Relaxed crystal structures

ZnBeS2 (P-4m2), relaxed in HSE06:
{"group": "P-4m2", "cell": {"a": 3.613, "c": 5.206}, "sites": [["Zn", "1a", 0, 0, 0], ["Be", "1c", 0.5, 0.5, 0.5], ["S", "2g", 0, 0.5, 0.2794]]}

ZnMnS2 (P-4m2), relaxed in HSE06:
{"group": "P-4m2", "cell": {"a": 3.883, "c": 5.582}, "sites": [["Zn", "1a", 0, 0, 0], ["Mn", "1c", 0.5, 0.5, 0.5], ["S", "2g", 0, 0.5, 0.2401]]}

ZnMnS2 (I-42d), relaxed in HSE06:
{"group": "I-42d", "cell": {"a": 5.542, "c": 10.971}, "sites": [["Mn", "4a", 0, 0, 0], ["Zn", "4b", 0, 0, 0.5], ["S", "8d", 0.2618, 0.25, 0.125]]}

ZnMnS2 (Pna21), relaxed in HSE06:
{"group": "Pna2_1", "cell": {"a": 6.754, "b": 7.843, "c": 6.375}, "sites": [["Mn", "4a", 0.0846, 0.6241, 0], ["Zn", "4a", 0.0804, 0.1253, 0.0007], ["S", "4a", 0.0774, 0.1198, 0.3704], ["S", "4a", 0.0892, 0.6306, 0.382]]}

ZnMnS2 (Pmc21), relaxed in HSE06:
{"group": "Pmc2_1", "cell": {"a": 3.886, "b": 6.808, "c": 6.38}, "sites": [["Zn", "2a", 0, 0.3372, 0], ["Mn", "2b", 0.5, 0.8325, 0.0013], ["S", "2a", 0, 0.3403, 0.3697], ["S", "2b", 0.5, 0.8271, 0.3828]]}
